Relaxed structures from a DFT study of V on Si's site at the antiphase boundary on (110) in SiC (F-43m)

They can include metastable forms and reference structures, such as a clean host or a free molecule. Learned potentials proposed many of the starting structures, and made any amorphous part.

A guest at one site (C176Si175V, charge +1), relaxed in r2SCAN:
352
Lattice="6.1609 -8.7129 0 6.1609 8.7129 0 0 0 34.0665" pbc="T T T"
Si 4.598 -6.349 0.671
V 7.701 -6.327 0.672
C 6.131 -5.22 0.679
Si 1.54 -1.981 0.671
Si 4.627 -1.979 0.671
Si 7.701 -1.972 0.672
Si 10.775 -1.98 0.671
C 3.083 -0.89 0.678
C 6.162 -0.885 0.678
C 9.241 -0.885 0.678
Si 4.643 2.364 0.671
Si 7.701 2.376 0.671
C 3.111 3.493 0.679
C 6.163 3.472 0.678
C 9.239 3.472 0.678
C 6.158 7.823 0.678
Si 6.136 -8.523 2.223
Si 3.079 -4.152 2.228
Si 6.162 -4.135 2.25
Si 9.24 -4.135 2.25
C 4.62 -3.061 2.209
C 7.701 -3.058 2.21
Si 3.105 0.189 2.223
Si 6.167 0.202 2.228
Si 9.235 0.202 2.228
C 1.54 1.273 2.23
C 4.625 1.293 2.208
C 7.701 1.294 2.207
C 10.778 1.293 2.208
Si 6.162 4.561 2.228
C 4.621 5.652 2.209
C 7.701 5.65 2.206
Si 4.616 -6.329 3.748
Si 1.54 -1.976 3.744
Si 4.624 -1.973 3.749
Si 10.778 -1.973 3.749
Si 4.625 2.383 3.748
Si 7.701 2.383 3.746
Si 7.701 -6.309 3.765
C 6.158 -5.24 3.781
Si 7.701 -1.968 3.752
C 3.081 -0.887 3.777
C 6.161 -0.885 3.778
C 9.241 -0.885 3.778
C 3.083 3.473 3.781
C 6.161 3.471 3.776
C 9.241 3.471 3.776
C 6.16 7.826 3.777
Si 6.158 -8.501 5.336
Si 3.079 -4.145 5.335
Si 6.159 -4.141 5.343
Si 9.243 -4.141 5.343
C 4.62 -3.063 5.256
C 7.701 -3.063 5.256
Si 3.083 0.211 5.336
Si 6.162 0.212 5.336
Si 9.24 0.212 5.336
C 1.54 1.292 5.256
C 4.62 1.293 5.254
C 7.701 1.293 5.255
C 10.782 1.293 5.254
Si 6.162 4.568 5.335
C 4.622 5.65 5.256
C 7.701 5.65 5.253
Si 4.619 -6.338 6.786
Si 7.701 -6.336 6.788
Si 1.54 -1.983 6.785
Si 4.62 -1.981 6.787
Si 7.701 -1.981 6.787
Si 10.782 -1.981 6.787
Si 4.622 2.375 6.786
Si 7.701 2.374 6.785
C 6.16 -5.244 6.911
C 3.08 -0.887 6.909
C 6.161 -0.887 6.91
C 9.242 -0.887 6.91
C 3.081 3.469 6.911
C 6.161 3.469 6.909
C 9.241 3.469 6.909
C 6.162 7.826 6.909
C 6.161 -4.556 8.396
C 3.08 -0.2 8.394
C 6.161 -0.2 8.396
C 9.241 -0.2 8.396
C 3.081 4.157 8.397
C 6.161 4.156 8.395
C 9.241 4.156 8.395
C 6.161 8.513 8.394
Si 4.62 -3.464 8.532
Si 7.701 -3.463 8.533
Si 1.54 0.89 8.532
Si 4.621 0.893 8.532
Si 7.701 0.893 8.532
Si 10.781 0.892 8.532
Si 4.621 5.249 8.532
Si 7.701 5.249 8.531
Si 6.161 -5.657 9.981
Si 3.08 -1.301 9.981
Si 6.161 -1.3 9.981
Si 9.241 -1.3 9.981
C 1.54 1.975 10.049
Si 3.081 3.056 9.981
Si 6.161 3.056 9.981
Si 9.241 3.056 9.981
C 7.701 6.331 10.05
Si 6.161 7.412 9.981
C 4.621 -2.382 10.05
C 7.701 -2.382 10.051
C 4.621 1.975 10.05
C 7.701 1.975 10.05
C 10.782 1.975 10.05
C 4.621 6.331 10.05
C 6.161 -4.56 11.528
C 3.08 -0.203 11.527
C 6.161 -0.203 11.528
C 9.241 -0.203 11.528
C 3.08 4.153 11.528
C 6.161 4.153 11.527
C 9.241 4.153 11.527
C 6.161 8.509 11.527
Si 4.621 -3.474 11.568
Si 7.701 -3.473 11.568
Si 1.54 0.883 11.567
Si 4.621 0.883 11.568
Si 7.701 0.883 11.568
Si 10.782 0.883 11.568
Si 4.621 5.239 11.568
Si 7.701 5.239 11.567
Si 6.161 -5.653 13.083
C 4.621 -2.384 13.097
C 7.701 -2.384 13.097
Si 3.08 -1.297 13.083
Si 6.161 -1.297 13.083
Si 9.241 -1.297 13.083
C 1.54 1.972 13.096
C 4.621 1.972 13.096
C 7.701 1.972 13.097
C 10.782 1.972 13.096
Si 3.081 3.059 13.083
Si 6.161 3.059 13.083
Si 9.241 3.059 13.083
C 4.621 6.328 13.096
C 7.701 6.328 13.096
Si 6.161 7.416 13.083
C 6.161 -4.562 14.624
Si 4.621 -3.473 14.633
Si 7.701 -3.473 14.633
C 3.08 -0.205 14.624
C 6.161 -0.205 14.624
C 9.241 -0.205 14.624
Si 1.54 0.884 14.632
Si 4.621 0.884 14.633
Si 7.701 0.884 14.633
Si 10.782 0.884 14.633
C 3.08 4.151 14.624
C 6.161 4.151 14.624
C 9.241 4.151 14.624
Si 4.621 5.24 14.633
Si 7.701 5.24 14.633
C 6.161 8.507 14.624
Si 6.161 -5.652 16.169
C 4.621 -2.384 16.168
C 7.701 -2.384 16.168
Si 3.08 -1.296 16.169
Si 6.161 -1.296 16.169
Si 9.241 -1.296 16.169
C 1.54 1.972 16.167
C 4.621 1.972 16.168
C 7.701 1.972 16.168
C 10.782 1.972 16.168
Si 3.081 3.06 16.169
Si 6.161 3.06 16.169
Si 9.241 3.06 16.169
C 4.621 6.329 16.168
C 7.701 6.329 16.168
Si 6.161 7.417 16.169
C 6.161 -4.562 17.711
Si 4.621 -3.473 17.705
Si 7.701 -3.473 17.705
C 3.08 -0.205 17.712
C 6.161 -0.205 17.712
C 9.241 -0.205 17.712
Si 1.54 0.884 17.705
Si 4.621 0.884 17.705
Si 7.701 0.884 17.705
Si 10.782 0.884 17.705
C 3.08 4.151 17.711
C 6.161 4.151 17.712
C 9.241 4.151 17.712
Si 4.621 5.24 17.705
Si 7.701 5.24 17.705
C 6.161 8.507 17.711
C 4.621 -2.384 19.239
C 7.701 -2.384 19.239
C 1.54 1.972 19.239
C 4.621 1.972 19.239
C 7.701 1.972 19.239
C 10.782 1.972 19.239
C 4.621 6.328 19.239
C 7.701 6.328 19.239
Si 6.161 -5.653 19.254
Si 3.08 -1.297 19.254
Si 6.161 -1.297 19.254
Si 9.241 -1.297 19.254
Si 3.081 3.059 19.254
Si 6.161 3.059 19.254
Si 9.241 3.059 19.254
Si 6.161 7.416 19.254
C 6.161 -4.56 20.808
Si 4.621 -3.474 20.77
Si 7.701 -3.474 20.77
C 3.08 -0.204 20.808
C 6.161 -0.204 20.808
C 9.241 -0.204 20.808
Si 1.54 0.883 20.77
Si 4.621 0.883 20.77
Si 7.701 0.883 20.77
Si 10.782 0.883 20.77
C 3.08 4.153 20.808
C 6.161 4.153 20.808
C 9.241 4.153 20.808
Si 4.621 5.239 20.77
Si 7.701 5.239 20.77
C 6.161 8.509 20.808
C 4.621 -2.382 22.285
C 7.701 -2.382 22.285
C 1.54 1.975 22.285
C 4.621 1.975 22.285
C 7.701 1.975 22.285
C 10.782 1.975 22.285
C 4.621 6.331 22.285
C 7.701 6.331 22.285
Si 6.161 -5.657 22.356
Si 3.08 -1.3 22.357
Si 6.161 -1.3 22.356
Si 9.241 -1.3 22.356
Si 3.081 3.056 22.356
Si 6.161 3.056 22.357
Si 9.241 3.056 22.357
Si 6.161 7.413 22.357
Si 4.621 -3.464 23.805
Si 7.701 -3.464 23.805
Si 1.54 0.892 23.806
Si 4.621 0.893 23.806
Si 7.701 0.893 23.806
Si 10.782 0.893 23.806
Si 4.621 5.249 23.805
Si 7.701 5.249 23.806
C 6.161 -4.556 23.939
C 3.08 -0.2 23.94
C 6.161 -0.2 23.939
C 9.241 -0.2 23.939
C 3.08 4.157 23.939
C 6.161 4.157 23.94
C 9.241 4.157 23.94
C 6.161 8.513 23.94
C 6.161 -5.243 25.425
C 3.08 -0.887 25.426
C 6.161 -0.887 25.425
C 9.241 -0.887 25.425
C 3.081 3.47 25.425
C 6.161 3.47 25.426
C 9.241 3.47 25.426
C 6.161 7.826 25.426
Si 4.62 -6.337 25.551
Si 7.701 -6.337 25.551
Si 1.54 -1.981 25.552
Si 4.621 -1.981 25.551
Si 7.701 -1.981 25.55
Si 10.782 -1.981 25.551
Si 4.621 2.375 25.551
Si 7.701 2.375 25.551
Si 6.16 -8.5 27
Si 3.08 -4.144 27
Si 6.161 -4.143 26.998
Si 9.242 -4.143 26.998
Si 3.081 0.213 27
Si 6.161 0.213 27
Si 9.241 0.213 27
Si 6.161 4.569 27
C 4.62 -3.062 27.08
C 7.701 -3.062 27.08
C 1.54 1.293 27.081
C 4.621 1.294 27.081
C 7.701 1.294 27.08
C 10.782 1.294 27.081
C 4.621 5.651 27.08
C 7.701 5.651 27.081
Si 4.62 -6.327 28.587
Si 7.701 -6.324 28.584
C 6.16 -5.24 28.556
Si 1.54 -1.971 28.589
Si 4.62 -1.97 28.587
Si 7.701 -1.97 28.586
Si 10.782 -1.97 28.587
C 3.08 -0.883 28.559
C 6.161 -0.884 28.558
C 9.242 -0.884 28.558
Si 4.622 2.386 28.587
Si 7.701 2.385 28.588
C 3.081 3.473 28.556
C 6.161 3.473 28.559
C 9.241 3.473 28.559
C 6.161 7.829 28.559
Si 6.158 -8.505 30.104
Si 3.08 -4.149 30.104
Si 6.159 -4.145 30.097
Si 9.243 -4.145 30.097
C 4.62 -3.06 30.126
C 7.701 -3.06 30.126
Si 3.083 0.208 30.104
Si 6.162 0.209 30.103
Si 9.24 0.209 30.103
C 1.54 1.296 30.127
C 4.621 1.296 30.128
C 7.701 1.296 30.127
C 10.782 1.296 30.128
Si 6.162 4.564 30.104
C 4.622 5.653 30.126
C 7.701 5.653 30.129
Si 7.701 -6.312 31.637
Si 4.616 -6.331 31.654
C 6.159 -5.239 31.651
Si 1.54 -1.977 31.658
Si 4.624 -1.974 31.653
Si 7.701 -1.969 31.651
Si 10.778 -1.974 31.653
C 3.081 -0.885 31.655
C 6.161 -0.884 31.654
C 9.241 -0.884 31.654
Si 4.625 2.382 31.654
Si 7.701 2.382 31.657
C 3.082 3.474 31.651
C 6.161 3.473 31.655
C 9.241 3.473 31.655
C 6.16 7.828 31.655
Si 6.137 -8.524 33.2
Si 3.079 -4.153 33.195
Si 6.163 -4.137 33.173
Si 9.239 -4.137 33.173
C 4.62 -3.062 33.198
C 7.701 -3.058 33.197
Si 3.104 0.189 33.2
Si 6.167 0.201 33.195
Si 9.235 0.201 33.195
C 1.54 1.274 33.176
C 4.625 1.293 33.198
C 7.701 1.294 33.2
C 10.777 1.293 33.198
Si 6.162 4.559 33.195
C 4.621 5.651 33.198
C 7.701 5.65 33.201

A guest at one site (C176Si175V, charge +1), relaxed in r2SCAN:
352
Lattice="6.1609 -8.7129 0 6.1609 8.7129 0 0 0 34.0665" pbc="T T T"
Si 4.621 -6.329 0.671
Si 7.701 -6.329 0.671
C 6.161 -5.24 0.679
Si 1.54 -1.972 0.671
Si 4.621 -1.972 0.671
Si 7.701 -1.972 0.671
Si 10.782 -1.972 0.671
C 3.081 -0.883 0.679
C 6.161 -0.883 0.679
C 9.242 -0.883 0.679
Si 4.621 2.384 0.671
Si 7.701 2.384 0.671
C 3.081 3.473 0.679
C 6.161 3.473 0.679
C 9.242 3.473 0.679
C 6.161 7.829 0.678
Si 6.161 -8.505 2.22
Si 3.081 -4.148 2.22
Si 6.161 -4.148 2.22
Si 9.242 -4.148 2.22
C 4.621 -3.061 2.206
C 7.701 -3.061 2.206
Si 3.081 0.208 2.22
Si 6.161 0.208 2.22
Si 9.242 0.208 2.22
C 1.54 1.295 2.206
C 4.621 1.295 2.206
C 7.701 1.295 2.206
C 10.782 1.295 2.206
Si 6.161 4.565 2.22
C 4.621 5.652 2.206
C 7.701 5.652 2.206
Si 4.621 -6.328 3.735
Si 7.701 -6.328 3.735
Si 1.54 -1.972 3.735
Si 4.621 -1.972 3.736
Si 7.701 -1.972 3.736
Si 10.782 -1.972 3.735
Si 4.621 2.385 3.736
Si 7.701 2.385 3.736
C 6.161 -5.242 3.774
C 3.081 -0.885 3.774
C 6.161 -0.885 3.775
C 9.242 -0.885 3.774
C 3.081 3.471 3.774
C 6.161 3.471 3.774
C 9.242 3.471 3.774
C 6.161 7.827 3.774
Si 6.161 -8.501 5.322
Si 3.081 -4.145 5.322
Si 6.161 -4.145 5.322
Si 9.242 -4.145 5.322
C 4.621 -3.064 5.252
C 7.701 -3.064 5.252
Si 3.081 0.211 5.322
Si 6.161 0.211 5.322
Si 9.242 0.211 5.322
C 1.54 1.293 5.251
C 4.621 1.293 5.252
C 7.701 1.293 5.252
C 10.782 1.293 5.251
Si 6.161 4.568 5.322
C 4.621 5.649 5.252
C 7.701 5.649 5.252
Si 4.621 -6.338 6.77
Si 7.702 -6.338 6.771
Si 1.54 -1.982 6.771
Si 4.621 -1.981 6.771
Si 7.701 -1.981 6.771
Si 10.782 -1.982 6.771
Si 4.621 2.375 6.771
Si 7.701 2.375 6.771
C 6.161 -5.246 6.906
C 3.081 -0.889 6.906
C 6.161 -0.889 6.907
C 9.242 -0.889 6.906
C 3.081 3.467 6.906
C 6.161 3.467 6.906
C 9.242 3.467 6.906
C 6.161 7.823 6.906
C 6.161 -4.557 8.391
C 3.081 -0.202 8.392
C 6.161 -0.202 8.393
C 9.241 -0.202 8.392
C 3.081 4.155 8.392
C 6.161 4.154 8.392
C 9.242 4.155 8.392
C 6.161 8.511 8.391
Si 4.621 -3.464 8.517
Si 7.702 -3.464 8.517
Si 1.541 0.892 8.515
Si 4.621 0.893 8.517
Si 7.701 0.893 8.517
Si 10.781 0.892 8.515
Si 4.621 5.249 8.517
Si 7.701 5.249 8.517
Si 6.161 -5.66 9.961
C 4.622 -2.383 10.048
C 7.701 -2.383 10.048
Si 3.081 -1.302 9.965
Si 6.161 -1.301 9.967
Si 9.241 -1.302 9.965
C 1.541 1.974 10.045
C 4.621 1.974 10.048
C 7.701 1.974 10.048
C 10.782 1.974 10.045
Si 3.082 3.055 9.965
Si 6.161 3.055 9.967
Si 9.241 3.055 9.965
C 4.621 6.33 10.047
C 7.702 6.33 10.047
Si 6.161 7.41 9.964
C 6.161 -4.56 11.523
C 3.082 -0.205 11.524
C 6.161 -0.205 11.526
C 9.241 -0.205 11.524
Si 1.542 0.879 11.547
Si 10.78 0.879 11.547
C 3.081 4.152 11.525
C 6.161 4.152 11.525
C 9.242 4.152 11.525
C 6.161 8.508 11.523
Si 4.619 -3.474 11.554
Si 7.704 -3.474 11.554
Si 4.622 0.883 11.555
Si 7.701 0.883 11.555
Si 4.622 5.239 11.554
Si 7.701 5.239 11.554
Si 6.161 -5.669 13.05
C 4.62 -2.383 13.094
C 7.702 -2.383 13.094
Si 3.077 -1.295 13.069
Si 6.161 -1.292 13.074
Si 9.245 -1.295 13.069
C 1.542 1.971 13.09
C 4.621 1.972 13.095
C 7.701 1.972 13.095
C 10.78 1.971 13.09
Si 3.085 3.061 13.07
Si 6.161 3.061 13.073
Si 9.237 3.061 13.07
C 4.621 6.329 13.093
C 7.701 6.329 13.093
Si 6.161 7.412 13.066
C 6.161 -4.542 14.594
Si 4.597 -3.455 14.629
Si 7.725 -3.455 14.629
C 3.081 -0.205 14.621
C 6.161 -0.204 14.624
C 9.241 -0.205 14.621
Si 1.538 0.872 14.603
Si 4.622 0.888 14.625
Si 7.7 0.888 14.625
Si 10.785 0.872 14.603
C 3.085 4.153 14.621
C 6.161 4.152 14.623
C 9.238 4.153 14.621
Si 4.627 5.246 14.625
Si 7.695 5.246 14.625
C 6.161 8.504 14.62
V 6.161 -5.647 16.168
C 4.618 -2.378 16.168
C 7.704 -2.378 16.168
Si 3.074 -1.289 16.168
Si 6.161 -1.287 16.168
Si 9.248 -1.289 16.168
C 1.566 1.955 16.168
C 4.622 1.973 16.168
C 7.7 1.973 16.168
C 10.756 1.955 16.168
Si 3.103 3.082 16.168
Si 6.161 3.069 16.168
Si 9.22 3.082 16.168
C 4.622 6.331 16.168
C 7.701 6.331 16.168
Si 6.161 7.416 16.168
C 6.161 -4.542 17.742
Si 4.597 -3.455 17.707
Si 7.725 -3.455 17.707
C 3.081 -0.205 17.714
C 6.161 -0.204 17.712
C 9.241 -0.205 17.714
Si 1.538 0.872 17.733
Si 4.622 0.888 17.711
Si 7.7 0.888 17.711
Si 10.785 0.872 17.733
C 3.085 4.153 17.715
C 6.161 4.152 17.713
C 9.238 4.153 17.715
Si 4.627 5.246 17.711
Si 7.695 5.246 17.711
C 6.161 8.504 17.716
C 4.62 -2.383 19.242
C 7.702 -2.383 19.242
C 1.542 1.971 19.246
C 4.621 1.972 19.241
C 7.701 1.972 19.241
C 10.78 1.971 19.246
C 4.621 6.329 19.243
C 7.701 6.329 19.243
Si 6.161 -5.669 19.286
Si 3.077 -1.295 19.267
Si 6.161 -1.292 19.262
Si 9.245 -1.295 19.267
Si 3.085 3.061 19.266
Si 6.161 3.061 19.263
Si 9.237 3.061 19.266
Si 6.161 7.412 19.27
C 6.161 -4.561 20.813
Si 4.619 -3.474 20.782
Si 7.704 -3.474 20.782
C 3.082 -0.205 20.812
C 6.161 -0.205 20.809
C 9.241 -0.205 20.812
Si 1.542 0.879 20.789
Si 4.622 0.883 20.781
Si 7.701 0.883 20.781
Si 10.78 0.879 20.789
C 3.081 4.152 20.81
C 6.161 4.152 20.811
C 9.242 4.152 20.81
Si 4.622 5.238 20.782
Si 7.701 5.238 20.782
C 6.161 8.508 20.813
C 4.622 -2.383 22.288
C 7.701 -2.383 22.288
C 1.541 1.974 22.291
C 4.621 1.974 22.288
C 7.701 1.974 22.288
C 10.782 1.974 22.291
C 4.621 6.33 22.289
C 7.702 6.33 22.289
Si 6.161 -5.66 22.375
Si 3.081 -1.302 22.371
Si 6.161 -1.301 22.369
Si 9.241 -1.302 22.371
Si 3.082 3.055 22.37
Si 6.161 3.055 22.369
Si 9.241 3.055 22.37
Si 6.161 7.41 22.372
Si 4.621 -3.464 23.819
Si 7.702 -3.464 23.819
Si 1.541 0.891 23.821
Si 4.621 0.892 23.819
Si 7.701 0.892 23.819
Si 10.781 0.891 23.821
Si 4.621 5.249 23.819
Si 7.701 5.249 23.819
C 6.161 -4.558 23.945
C 3.081 -0.202 23.944
C 6.161 -0.202 23.943
C 9.241 -0.202 23.944
C 3.081 4.155 23.944
C 6.161 4.154 23.943
C 9.242 4.155 23.944
C 6.161 8.511 23.944
C 6.161 -5.246 25.43
C 3.081 -0.889 25.43
C 6.161 -0.889 25.429
C 9.242 -0.889 25.43
C 3.081 3.467 25.429
C 6.161 3.467 25.43
C 9.242 3.467 25.429
C 6.161 7.823 25.43
Si 4.621 -6.338 25.565
Si 7.702 -6.338 25.565
Si 1.54 -1.982 25.565
Si 4.621 -1.981 25.565
Si 7.701 -1.981 25.565
Si 10.782 -1.982 25.565
Si 4.621 2.375 25.564
Si 7.701 2.375 25.564
Si 6.161 -8.502 27.014
Si 3.081 -4.145 27.014
Si 6.161 -4.145 27.014
Si 9.242 -4.145 27.014
Si 3.081 0.211 27.014
Si 6.161 0.211 27.013
Si 9.242 0.211 27.014
Si 6.161 4.568 27.014
C 4.621 -3.064 27.084
C 7.701 -3.064 27.084
C 1.541 1.293 27.085
C 4.621 1.293 27.084
C 7.701 1.293 27.084
C 10.782 1.293 27.085
C 4.621 5.649 27.084
C 7.701 5.649 27.084
Si 4.621 -6.328 28.601
Si 7.701 -6.328 28.601
C 6.161 -5.242 28.561
Si 1.541 -1.972 28.6
Si 4.621 -1.972 28.6
Si 7.701 -1.972 28.6
Si 10.782 -1.972 28.6
C 3.081 -0.885 28.561
C 6.161 -0.885 28.561
C 9.242 -0.885 28.561
Si 4.621 2.385 28.6
Si 7.701 2.385 28.6
C 3.081 3.471 28.561
C 6.161 3.471 28.561
C 9.242 3.471 28.561
C 6.161 7.827 28.562
Si 6.161 -8.505 30.116
Si 3.081 -4.148 30.116
Si 6.161 -4.148 30.116
Si 9.242 -4.148 30.116
C 4.621 -3.061 30.13
C 7.701 -3.061 30.13
Si 3.081 0.208 30.116
Si 6.161 0.208 30.116
Si 9.242 0.208 30.116
C 1.541 1.295 30.13
C 4.621 1.295 30.13
C 7.701 1.295 30.13
C 10.782 1.295 30.13
Si 6.161 4.565 30.116
C 4.621 5.652 30.13
C 7.701 5.652 30.13
Si 4.621 -6.329 31.665
Si 7.701 -6.329 31.665
C 6.161 -5.24 31.657
Si 1.541 -1.972 31.665
Si 4.621 -1.972 31.665
Si 7.701 -1.972 31.665
Si 10.782 -1.972 31.665
C 3.081 -0.883 31.657
C 6.161 -0.883 31.657
C 9.242 -0.883 31.657
Si 4.621 2.384 31.665
Si 7.701 2.384 31.665
C 3.081 3.473 31.657
C 6.161 3.473 31.657
C 9.242 3.473 31.657
C 6.161 7.829 31.657
Si 6.161 -8.506 33.201
Si 3.081 -4.149 33.201
Si 6.161 -4.149 33.201
Si 9.242 -4.149 33.201
C 4.621 -3.061 33.201
C 7.701 -3.061 33.201
Si 3.081 0.207 33.201
Si 6.161 0.207 33.201
Si 9.242 0.207 33.201
C 1.541 1.295 33.201
C 4.621 1.295 33.201
C 7.701 1.295 33.201
C 10.782 1.295 33.201
Si 6.161 4.564 33.201
C 4.621 5.652 33.201
C 7.701 5.652 33.201
